Relaxed crystal structures

ScTaO4 (I41/a), relaxed in r2SCAN:
{"group": "I4_1/a", "origin": 2, "cell": {"a": 4.993, "c": 10.464}, "sites": [["Sc", "4a", 0, 0.25, 0.125], ["Ta", "4b", 0, 0.25, 0.625], ["O", "16f", 0.2054, 0.0028, 0.2822]]}

ThHfO4 (I41/a), relaxed in r2SCAN:
{"group": "I4_1/a", "origin": 2, "cell": {"a": 5.381, "c": 11.134}, "sites": [["Th", "4a", 0, 0.25, 0.125], ["Hf", "4b", 0, 0.25, 0.625], ["O", "16f", 0.1979, -0.0046, 0.2782]]}

ZrTiO4 (I41/a), relaxed in r2SCAN:
{"group": "I4_1/a", "origin": 2, "cell": {"a": 4.961, "c": 10.484}, "sites": [["Zr", "4a", 0, 0.25, 0.125], ["Ti", "4b", 0, 0.25, 0.625], ["O", "16f", 0.1855, 0.0157, 0.2888]]}
